Relaxed structures from a DFT study of the ligand transfer F* + Hacac → acac* + HF, which hands acac to a top Hf atom (originally bonded to 5 F and 3 O) on fluorinated monoclinic HfO2(-111), with 18.3 F per nm²

They can include metastable forms and reference structures, such as a clean host or a free molecule. Learned potentials proposed many of the starting structures, and made any amorphous part.

A slab (C5F48H8Hf36O50), relaxed in r2SCAN+rVV10 with the first 48 atoms held:
147
Lattice="11.8704 0 0 -4.9449 11.0328 0 0 0 27.5" pbc="T T F"
F 9.338 1.95 6.002
F 3.736 5.632 6
F -1.868 9.308 6
F 6.496 1.331 6.55
F 0.893 5.012 6.549
F 7.156 8.689 6.55
F 2.478 2.904 6.79
F 8.741 6.584 6.793
F 3.136 10.257 6.793
F -0.059 2.375 6.91
F 6.208 6.051 6.912
F 0.603 9.726 6.913
F 7.902 3.656 7.112
F 2.297 7.333 7.113
F -3.308 11.009 7.113
F 10.588 0.273 7.436
F 4.982 3.952 7.436
F -0.624 7.63 7.437
O 4.238 0.622 7.831
Hf 9.644 2.478 7.787
O -1.368 4.301 7.831
Hf 4.039 6.155 7.787
O 4.898 7.978 7.832
Hf -1.566 9.832 7.786
Hf 6.326 0.195 8.047
Hf 0.721 3.875 8.045
Hf 6.986 7.552 8.046
Hf 3.796 2.488 8.232
Hf -1.809 6.166 8.234
Hf 4.457 9.844 8.233
F 8.348 0.873 8.5
F 2.743 4.551 8.499
F -2.862 8.229 8.502
Hf 0.484 0.349 8.714
Hf 6.749 4.027 8.713
Hf 1.143 7.705 8.713
F 1.806 2.053 8.871
O 5.873 2.157 8.941
F 8.072 5.729 8.873
O 0.267 5.835 8.941
F 2.467 9.407 8.875
O 6.533 9.512 8.942
O -0.677 2.062 9.205
O 5.588 5.74 9.205
O -0.017 9.419 9.206
O 8.494 3.226 9.455
O 2.889 6.904 9.455
O -2.716 10.583 9.456
O 3.814 2.907 10.173
O -1.791 6.597 10.164
O 4.472 10.269 10.192
O 6.618 0.212 10.515
O 0.999 3.879 10.475
O 7.255 7.568 10.493
O 0.209 0.253 10.822
O 6.481 3.922 10.817
O 0.872 7.61 10.816
Hf 5.497 1.979 11.113
Hf -0.098 5.648 11.084
Hf 6.145 9.344 11.141
O -1.403 4.101 11.245
O 4.204 0.426 11.262
Hf -0.288 2.318 11.287
Hf 5.972 5.991 11.284
O 4.869 7.772 11.291
Hf 0.379 9.683 11.3
O 9.633 1.688 11.54
Hf 8.536 3.473 11.493
O 4.022 5.36 11.503
Hf 2.92 7.137 11.505
O -1.568 9.043 11.542
Hf -2.677 10.824 11.51
Hf 2.762 3.804 11.723
Hf -2.859 7.487 11.7
Hf 8.385 0.11 11.767
O 1.766 1.851 11.975
O 8.021 5.528 11.974
O 2.433 9.197 11.992
O 1.631 5.571 12.329
O -3.954 9.266 12.347
O 7.252 1.903 12.379
O -1.181 6.521 12.625
O 4.458 2.883 12.658
O 5.085 10.199 12.723
O -0.246 2.629 13.326
O 5.975 6.171 13.343
O 0.441 10.007 13.339
O 2.611 0.039 13.621
O 8.875 3.724 13.596
O 3.254 7.322 13.589
O -3.237 7.283 13.824
O 2.363 3.632 13.858
F 0.788 7.438 13.916
O 3.041 10.953 13.938
F 0.143 0.092 13.958
Hf 1.476 1.779 14.05
Hf 7.733 5.445 14.068
Hf 2.145 9.097 14.061
F 6.426 3.691 14.188
F -0.112 4.931 14.319
F 6.223 8.519 14.327
F 5.481 1.333 14.441
Hf 7.628 1.906 14.614
Hf -1.186 6.965 14.565
Hf 4.379 3.307 14.669
Hf 1.921 5.631 14.707
Hf -3.609 9.259 14.705
O 9.679 1.514 14.804
O -1.515 8.86 14.827
Hf 5.165 10.639 14.777
Hf -1.404 3.355 15.014
O 3.97 5.207 14.961
Hf 4.857 6.99 15.022
Hf -0.723 10.705 15.059
F 3.957 9.027 15.231
F 3.172 1.793 15.38
F -2.366 5.473 15.361
F 0.323 2.129 15.673
F 6.63 5.898 15.691
F 1.031 9.535 15.678
F 8.388 3.329 15.911
F 2.627 7.125 15.893
F 0.108 6.593 16.027
F 6.728 10.079 15.985
F -2.757 10.654 15.961
F 7.202 1.026 16.24
F 1.74 4.487 16.219
F -3.592 8.044 16.195
F 5.277 3.13 16.351
F -1.078 3.815 16.83
F 5.106 7.491 16.841
F 4.535 0.128 16.868
O 4.499 10.804 16.872
H 3.018 9.965 17.25
H 0.028 0.488 17.712
H 10.859 1.891 17.908
O 2.498 9.513 17.955
C 9.844 0.039 18.064
C 11.052 0.879 18.275
C 3.053 9.819 19.095
C 4.194 10.594 19.181
H 11.311 0.941 19.328
H 2.306 8.175 20.179
H 4.577 10.827 20.162
C 2.346 9.263 20.271
H 1.315 9.621 20.269
H 2.834 9.536 21.202
